Relaxed point defects in Sb8Se9S3 (P-1)

Each is one defect in a periodic cell, named by the atoms that it adds and removes. Nearby atoms may have rearranged, and its site needn't be the most stable one. Unless it was free, the lattice is the bulk crystal's, which may come from another functional.

Pt in place of one Sb atom (PtS12Sb31Se36, charge +1), loosely relaxed in r2SCAN+rVV10:
80
Lattice="3.9864 -0.0752 11.9269 7.8904 11.5431 -0.0121 -7.9058 11.5371 0.0012" pbc="T T T"
Sb -4.72 9.535 0.221
Sb 3.105 9.636 0.342
Sb -0.745 21.139 0.311
Sb -0.769 9.608 0.376
Se -0.666 4.1 0.58
S 3.14 4.482 0.581
Se -0.823 15.845 0.632
S 3.133 16.012 0.579
S -6.627 10.835 1.242
S 1.167 10.858 1.439
Se -2.808 10.976 1.485
Se 5.114 10.971 1.543
Sb -2.875 6.248 1.706
Sb 1.267 6.233 1.724
Sb -2.822 17.701 1.659
Sb 1.137 17.753 1.699
Se -0.828 8.028 2.49
Se 3.142 8.042 2.516
Se -0.834 19.587 2.453
Se 3.165 19.583 2.477
Se 0.787 2.121 3.435
Se 0.783 13.628 3.536
Se -3.034 13.688 3.571
Se 4.653 13.679 3.67
Sb -5.085 11.9 4.238
Sb -1.197 11.737 4.27
Sb 2.711 11.783 4.271
Sb 6.628 11.875 4.354
Se -1.152 16.703 4.417
Se -1.231 5.021 4.452
Se 2.821 5.036 4.451
Se 2.772 16.651 4.482
Se 0.802 9.906 5.35
Se 0.811 21.514 5.387
S -3.19 10.135 5.45
S 4.749 10.137 5.502
Sb 0.817 3.613 5.62
Sb 0.774 15.33 5.624
Sb -3.109 15.335 5.668
Sb 4.733 15.362 5.756
Sb -1.14 7.656 6.171
Sb 2.794 7.802 6.301
Sb 6.732 7.806 6.354
Sb 2.807 19.353 6.377
Se 2.801 1.496 6.585
S -0.987 12.575 6.636
S 6.742 12.915 6.587
Se 2.428 12.676 6.785
Se 0.829 6.379 7.417
Se 0.808 17.945 7.479
Se 4.815 17.954 7.546
Se 4.716 6.444 7.581
Pt 0.639 11.021 7.552
Sb -3.095 11.115 7.717
Sb 8.636 11.116 7.733
Sb 4.648 11.165 7.751
Se -1.075 9.31 8.302
Se 2.486 9.505 8.413
Se 6.704 9.297 8.535
Se 2.795 20.861 8.54
Se 5.208 3.492 9.338
Se 1.174 3.458 9.446
Se 1.257 15.072 9.351
Se 5.199 15.052 9.485
Se -0.188 11.808 9.908
Sb 3.21 5.242 10.131
Sb 3.203 16.825 10.164
Sb 7.215 16.904 10.239
Sb -0.648 16.977 10.266
Se 7.096 12.097 10.419
S 3.353 12.213 10.536
S 3.103 0.722 10.597
S 1.294 7.049 11.35
Se 5.141 7.214 11.275
S 1.185 18.642 11.337
Se 5.147 18.798 11.279
Sb 1.293 13.333 11.383
Sb 4.97 2.123 11.528
Sb 9.041 13.438 11.653
Sb 5.168 13.525 11.654

Pt in place of one Sb atom (PtS12Sb31Se36, charge +3), relaxed in r2SCAN+rVV10:
80
Lattice="3.9864 -0.0752 11.9269 7.8904 11.5431 -0.0121 -7.9058 11.5371 0.0012" pbc="T T T"
Sb -4.785 9.538 0.264
Sb -0.845 9.58 0.336
Sb 3.004 9.392 0.482
S 3.191 15.881 0.541
Se -0.723 4.262 0.613
S 3.097 4.432 0.578
Se -0.829 15.781 0.641
Sb -0.75 21.18 0.55
S -6.62 10.811 1.41
S 1.115 10.817 1.372
Se -2.858 10.94 1.523
Sb -2.838 6.162 1.632
Sb -2.793 17.555 1.653
Sb 1.206 6.285 1.769
Sb 1.197 17.702 1.75
Se 5.567 11.014 2.074
Se -0.884 8.022 2.466
Se -0.778 19.4 2.519
Se 3.139 19.53 2.463
Se 3.171 7.99 2.677
Se -0.164 2.055 3.421
Se 0.891 13.711 3.395
Se -3.125 13.759 3.403
Se 5.366 13.807 3.573
Sb -1.15 12.025 4.128
Sb -4.943 11.794 4.241
Sb 2.72 11.793 4.273
Se 2.677 4.909 4.372
Se 2.929 16.488 4.43
Se -1.153 16.603 4.447
Se -1.162 5.316 4.458
Pt 6.466 11.698 4.457
Se 8.404 10.192 5.144
Se 0.9 10.094 5.207
S -3.213 10.267 5.273
S 4.845 10.226 5.428
Sb -3.127 15.203 5.647
Sb 0.825 15.198 5.616
Sb 0.701 3.911 5.724
Sb 4.863 15.408 5.827
Sb -1.156 7.687 6.168
Sb 6.748 7.704 6.238
Sb 2.78 19.236 6.238
Sb 2.852 7.693 6.314
S -1.15 12.983 6.401
Se 2.68 1.52 6.485
Se 2.923 13.088 6.516
S 6.688 12.703 6.583
Se 0.803 6.368 7.447
Se 0.856 17.915 7.441
Se 4.767 6.331 7.492
Se 4.784 17.995 7.481
Sb -3.231 11.222 7.62
Sb 0.776 11.157 7.655
Sb 8.552 11.183 7.658
Sb 4.821 11.192 7.765
Se -1.193 9.395 8.277
Se 2.799 20.903 8.304
Se 2.73 9.319 8.398
Se 6.732 9.262 8.436
Se 1.251 3.418 9.385
Se 5.201 3.397 9.398
Se 1.178 14.989 9.42
Se 5.164 15 9.434
Sb 3.21 5.095 10.12
Sb 3.173 16.76 10.183
Se -0.745 12.032 10.337
Sb -0.629 16.873 10.262
Sb 7.163 16.924 10.296
Se 7.182 12.06 10.429
S 3.15 12.174 10.532
S 3.19 0.574 10.564
S 1.211 7.06 11.311
Se 5.147 18.675 11.288
Se 5.293 7.456 11.353
S 1.194 18.542 11.352
Sb 5.133 1.857 11.55
Sb 1.202 13.386 11.605
Sb 5.134 13.411 11.555
Sb 9.185 13.467 11.581

Pt in place of one Sb atom (PtS12Sb31Se36, charge -1), loosely relaxed in r2SCAN+rVV10:
80
Lattice="3.9864 -0.0752 11.9269 7.8904 11.5431 -0.0121 -7.9058 11.5371 0.0012" pbc="T T T"
Sb -4.978 9.537 0.341
Sb -0.961 9.504 0.345
Sb 2.935 9.554 0.334
Sb -0.967 21.111 0.385
S 2.956 15.92 0.532
Se -0.992 4.26 0.646
S 2.975 4.416 0.629
Se -1 15.757 0.649
S -6.907 10.826 1.421
S 0.978 10.765 1.395
Se -2.968 10.888 1.542
Se 4.918 10.915 1.574
Sb -3.029 6.115 1.679
Sb -3.036 17.639 1.691
Sb 1.003 6.146 1.804
Sb 0.976 17.759 1.755
Se -1.019 7.954 2.489
Se 2.959 7.98 2.521
Se -0.996 19.534 2.507
Se 2.934 19.549 2.526
Se 0.961 13.613 3.448
Se 0.964 2.488 3.496
Se -2.887 13.735 3.529
Se 4.905 13.736 3.548
Sb 2.99 11.847 4.224
Sb -5.012 12.197 4.236
Sb -1.07 11.759 4.27
Sb 6.921 12.051 4.309
Se -1.318 5.14 4.437
Se 3.333 5.127 4.446
Se -0.936 16.636 4.417
Se 2.911 16.596 4.467
Pt 1.006 4.555 4.882
Se 0.999 9.852 5.31
S -3.067 10.196 5.373
S 5.029 10.216 5.361
Se 0.993 21.529 5.39
Sb 0.962 15.209 5.564
Sb -2.827 15.284 5.764
Sb 4.837 15.295 5.765
Sb -1.142 7.692 6.139
Sb 3.137 7.694 6.157
Sb 6.963 7.728 6.332
Sb 2.932 19.3 6.384
S -0.96 12.755 6.513
Se 2.894 12.894 6.596
S 6.9 12.926 6.604
Se 2.946 1.559 6.663
Se 0.998 6.113 6.79
Se 5.004 6.312 7.55
Se 0.986 17.892 7.519
Sb -2.951 11.239 7.587
Sb 5.019 11.227 7.603
Se 4.876 17.868 7.551
Sb 0.971 10.818 7.73
Sb 8.869 11.067 7.739
Se -0.986 9.075 8.422
Se 2.974 9.125 8.413
Se 6.892 9.277 8.48
Se 2.97 20.873 8.506
Se 1.034 3.438 9.411
Se 1.005 14.96 9.441
Se 5.014 3.442 9.513
Se 4.993 14.969 9.455
Sb 3.032 5.226 10.179
Sb 2.978 16.75 10.203
Sb 6.999 16.859 10.228
Sb 7.012 5.346 10.295
Se -0.97 12.024 10.372
Se 6.953 12.056 10.42
S 2.994 12.139 10.52
S 10.899 12.173 10.574
Se 4.972 7.161 11.328
Se 4.957 18.723 11.297
S 0.998 7.064 11.36
S 1.031 18.572 11.354
Sb 4.959 1.831 11.649
Sb 1.048 13.356 11.587
Sb 4.919 13.417 11.594
Sb 8.943 13.463 11.596

Pt in place of one Sb atom (PtS12Sb31Se36, charge -3), loosely relaxed in r2SCAN+rVV10:
80
Lattice="3.9864 -0.0752 11.9269 7.8904 11.5431 -0.0121 -7.9058 11.5371 0.0012" pbc="T T T"
Sb -0.917 9.438 0.311
Sb 2.91 9.458 0.294
Sb -4.974 9.58 0.337
Sb -0.964 21.119 0.387
S 2.961 15.908 0.525
S 2.973 4.468 0.648
Se -0.985 15.757 0.635
Se -0.993 4.291 0.671
S 0.984 10.743 1.345
S -6.904 10.855 1.412
Se -2.977 10.905 1.509
Se 4.927 10.899 1.537
Sb -3.005 6.14 1.682
Sb -3.062 17.672 1.688
Sb 0.986 17.776 1.753
Sb 0.979 6.106 2.019
Se -1.061 7.997 2.509
Se 2.983 8.011 2.531
Se -0.972 19.557 2.516
Se 2.932 19.575 2.525
Se 0.981 13.553 3.462
Se -2.939 13.705 3.481
Se 4.957 13.688 3.51
Se 0.937 2.335 3.654
Sb -5.05 12.075 4.215
Pt 0.981 4.939 4.307
Se 3.392 5.31 4.345
Sb -1.096 11.736 4.292
Sb 3.037 11.781 4.267
Sb 6.999 11.972 4.257
Se -1.427 5.352 4.354
Se -0.941 16.584 4.411
Se 2.93 16.547 4.477
Se 0.979 9.85 5.352
S 4.926 10.048 5.442
S -2.977 10.067 5.439
Se 1.013 21.503 5.376
Sb 0.962 15.157 5.568
Sb -2.924 15.244 5.675
Sb 4.922 15.252 5.682
Sb -0.988 7.62 6.298
Sb 2.978 7.639 6.285
Sb 6.929 7.691 6.292
Sb 2.974 19.267 6.391
S -0.997 12.779 6.503
Se 2.953 1.48 6.642
S 6.884 12.791 6.59
Se 2.936 12.895 6.6
Se 0.994 6.038 7.183
Se 4.99 6.29 7.507
Se 0.98 17.869 7.492
Sb 4.998 11.137 7.632
Sb -2.961 11.188 7.613
Se 4.89 17.84 7.581
Sb 8.848 11.074 7.72
Sb 0.965 10.818 7.78
Se -0.993 9.119 8.537
Se 2.939 9.151 8.522
Se 6.916 9.241 8.452
Se 2.967 20.847 8.508
Se 1.067 3.461 9.439
Se 0.99 14.988 9.439
Se 4.991 14.975 9.433
Se 5.015 3.513 9.534
Sb 3.059 5.36 10.232
Sb 2.982 16.728 10.179
Sb 7.051 16.866 10.221
Sb 6.958 5.476 10.346
Se -0.977 12.072 10.381
Se 6.965 12.075 10.382
S 2.989 12.16 10.518
S 10.916 12.206 10.568
Se 4.972 7.349 11.117
S 1 7.075 11.319
S 1.027 18.634 11.335
Se 4.968 18.713 11.297
Sb 4.953 1.898 11.641
Sb 1.055 13.401 11.582
Sb 4.929 13.428 11.565
Sb 8.942 13.486 11.597

Pt in place of one Sb atom (PtS12Sb31Se36, charge -2, atomic moments summing to 0.6 μB), loosely relaxed in r2SCAN+rVV10:
80
Lattice="3.9864 -0.0752 11.9269 7.8904 11.5431 -0.0121 -7.9058 11.5371 0.0012" pbc="T T T"
Sb -0.937 9.472 0.346
Sb 2.924 9.505 0.337
Sb -4.972 9.556 0.333
Sb -0.965 21.112 0.382
S 2.952 15.913 0.526
Se -0.989 15.762 0.647
Se -0.976 4.266 0.674
S 2.973 4.431 0.662
S -6.901 10.832 1.419
S 0.982 10.756 1.394
Se -2.966 10.882 1.538
Se 4.921 10.902 1.565
Sb -3.026 6.117 1.687
Sb -3.032 17.646 1.702
Sb 0.979 17.771 1.771
Sb 0.999 6.083 1.954
Se -1.033 7.954 2.505
Se 2.971 7.981 2.544
Se -0.982 19.55 2.518
Se 2.935 19.561 2.53
Se 0.957 2.448 3.517
Se 0.967 13.598 3.465
Se -2.905 13.724 3.521
Se 4.918 13.727 3.536
Sb 3.009 11.83 4.234
Sb -5.033 12.14 4.227
Sb -1.077 11.759 4.273
Sb 6.961 12.037 4.283
Se -1.406 5.241 4.371
Se 3.384 5.206 4.373
Se -0.936 16.624 4.421
Se 2.918 16.57 4.481
Pt 0.988 4.742 4.591
Se 0.987 9.846 5.332
S -3.047 10.147 5.392
S 5.005 10.149 5.38
Se 0.995 21.525 5.376
Sb 0.955 15.194 5.588
Sb -2.874 15.259 5.738
Sb 4.87 15.272 5.742
Sb -1.122 7.694 6.158
Sb 3.109 7.706 6.159
Sb 6.952 7.695 6.308
Sb 2.938 19.274 6.385
S -0.976 12.754 6.514
Se 2.938 1.539 6.649
Se 2.914 12.892 6.596
S 6.898 12.864 6.602
Se 0.995 6.082 6.759
Se 4.994 6.311 7.539
Se 0.981 17.869 7.518
Sb -2.973 11.198 7.604
Sb 5.011 11.163 7.615
Se 4.877 17.856 7.56
Sb 0.973 10.835 7.744
Sb 8.859 11.074 7.726
Se -0.986 9.084 8.439
Se 2.956 9.115 8.436
Se 6.909 9.253 8.466
Se 2.959 20.848 8.51
Se 1.059 3.461 9.417
Se 5.019 3.482 9.546
Se 0.992 14.975 9.457
Se 4.99 14.986 9.46
Sb 3.053 5.3 10.208
Sb 2.971 16.76 10.201
Sb 7.027 16.872 10.228
Sb 6.993 5.399 10.335
Se -0.959 12.033 10.387
Se 6.96 12.067 10.402
S 2.99 12.146 10.514
S 10.903 12.189 10.577
S 1.002 7.078 11.35
Se 4.973 7.196 11.315
Se 4.96 18.714 11.306
S 1.03 18.614 11.36
Sb 1.059 13.371 11.599
Sb 4.922 13.42 11.579
Sb 8.938 13.478 11.59
Sb 4.957 1.852 11.665

Pt in place of one Sb atom (PtS12Sb31Se36, atomic moments summing to 0.7 μB), loosely relaxed in r2SCAN+rVV10:
80
Lattice="3.9864 -0.0752 11.9269 7.8904 11.5431 -0.0121 -7.9058 11.5371 0.0012" pbc="T T T"
Sb -4.953 9.574 0.312
Sb -0.949 9.57 0.317
Sb 2.967 9.589 0.299
Sb -0.929 21.127 0.335
Se -0.956 4.298 0.647
S 2.987 4.441 0.576
Se -0.965 15.809 0.628
S 2.979 15.961 0.565
S 1.006 10.828 1.342
S -6.882 10.84 1.387
Se -2.954 10.943 1.519
Se 4.966 10.951 1.532
Sb -3 6.134 1.669
Sb 1.029 6.228 1.734
Sb -3 17.679 1.664
Sb 1.013 17.79 1.743
Se -1.003 8.001 2.45
Se 3.005 8.028 2.482
Se -0.993 19.563 2.469
Se 2.97 19.593 2.497
Se 0.958 2.155 3.43
Se 0.941 13.612 3.457
Se -2.88 13.689 3.592
Se 4.845 13.693 3.586
Sb 2.916 11.766 4.15
Sb -1.021 11.696 4.202
Sb -4.916 11.918 4.249
Sb 6.83 11.869 4.289
Se -1.07 5.049 4.435
Se 2.905 16.64 4.445
Se -1.004 16.684 4.398
Se 2.974 5.034 4.455
Se 0.976 9.787 5.071
S -3.009 10.145 5.415
S 4.93 10.156 5.433
Se 0.969 21.543 5.388
Sb 0.961 3.602 5.623
Sb 0.926 15.272 5.562
Sb 4.887 15.35 5.685
Sb -2.955 15.36 5.689
Sb -0.988 7.715 6.211
Sb 2.935 7.78 6.256
Sb 6.881 7.763 6.347
Sb 2.954 19.324 6.386
S 6.905 12.926 6.51
Se 2.945 1.513 6.594
S -0.744 12.521 6.573
Se 2.647 12.666 6.636
Se 0.98 6.408 7.431
Pt 0.92 11.017 7.392
Se 0.962 17.925 7.498
Se 4.878 6.426 7.56
Se 4.957 17.964 7.563
Sb -2.835 11.143 7.674
Sb 8.83 11.112 7.741
Sb 4.846 11.179 7.681
Se -0.795 9.428 8.298
Se 2.707 9.531 8.32
Se 6.846 9.296 8.499
Se 2.974 20.88 8.515
Se 1.061 3.448 9.436
Se 1.047 14.995 9.408
Se 5.027 3.482 9.461
Se 5.025 15.015 9.456
Sb 3.026 5.245 10.179
Sb 7.056 5.356 10.248
Sb 3.018 16.79 10.174
Se -0.915 12.078 10.348
Sb 7.036 16.888 10.25
Se 6.993 12.098 10.405
S 3.037 0.652 10.534
S 3.039 12.208 10.523
Se 5.006 7.221 11.293
S 1.05 18.604 11.345
Se 4.984 18.749 11.283
S 1.038 7.077 11.359
Sb 5.003 1.875 11.572
Sb 1.085 13.431 11.578
Sb 8.994 13.432 11.616
Sb 4.963 13.462 11.599

Pt in place of one Sb atom (PtS12Sb31Se36, charge +2, atomic moments summing to 0.7 μB), relaxed in r2SCAN+rVV10:
80
Lattice="3.9864 -0.0752 11.9269 7.8904 11.5431 -0.0121 -7.9058 11.5371 0.0012" pbc="T T T"
Sb -4.719 9.536 0.244
Sb -0.734 21.151 0.323
Sb -0.75 9.606 0.373
Sb 3.127 9.633 0.352
Se -0.65 4.095 0.586
S 3.145 4.486 0.592
Se -0.811 15.831 0.646
S 3.138 16.014 0.59
S -6.618 10.848 1.259
S 1.185 10.859 1.436
Se -2.783 10.989 1.502
Se 5.138 10.981 1.56
Sb -2.857 6.249 1.706
Sb 1.276 6.23 1.718
Sb -2.807 17.708 1.665
Sb 1.149 17.761 1.694
Se -0.823 8.033 2.49
Se 3.151 8.034 2.52
Se -0.826 19.589 2.46
Se 3.179 19.581 2.487
Se 0.779 2.123 3.454
Se 0.771 13.626 3.54
Se -3.047 13.7 3.576
Se 4.643 13.684 3.675
Sb -5.101 11.91 4.245
Sb -1.222 11.763 4.281
Sb 2.705 11.789 4.269
Se -1.244 5.006 4.45
Se 2.8 5.041 4.447
Sb 6.612 11.881 4.379
Se -1.167 16.704 4.421
Se 2.76 16.642 4.471
Se 0.784 9.912 5.325
S -3.188 10.121 5.419
Se 0.798 21.512 5.367
S 4.743 10.134 5.485
Sb 0.801 3.623 5.64
Sb 0.761 15.335 5.633
Sb -3.124 15.355 5.68
Sb 4.721 15.366 5.771
Sb -1.167 7.636 6.15
Sb 2.758 7.787 6.306
Sb 6.716 7.799 6.334
Sb 2.794 19.323 6.344
Se 2.79 1.497 6.599
S 6.739 12.924 6.607
S -0.997 12.575 6.654
Se 2.421 12.676 6.785
Se 0.8 6.374 7.425
Pt 0.632 11.015 7.534
Se 0.797 17.947 7.479
Se 4.8 17.955 7.545
Se 4.69 6.457 7.575
Sb -3.119 11.092 7.686
Sb 8.629 11.105 7.723
Sb 4.643 11.16 7.742
Se -1.082 9.308 8.283
Se 2.482 9.505 8.404
Se 6.7 9.29 8.52
Se 2.788 20.846 8.514
Se 5.214 3.499 9.334
Se 1.183 3.463 9.448
Se 1.265 15.078 9.353
Se 5.211 15.057 9.487
Se -0.169 11.794 9.898
Sb 3.21 5.241 10.142
Sb 3.206 16.823 10.185
Sb 7.221 16.9 10.247
Sb -0.646 16.982 10.28
Se 7.127 12.096 10.412
S 3.382 12.209 10.517
S 3.116 0.717 10.59
Se 5.151 7.226 11.275
S 1.196 18.643 11.341
Se 5.161 18.81 11.278
S 1.3 7.053 11.355
Sb 1.322 13.319 11.36
Sb 4.986 2.12 11.517
Sb 5.194 13.522 11.647
Sb 9.063 13.439 11.651
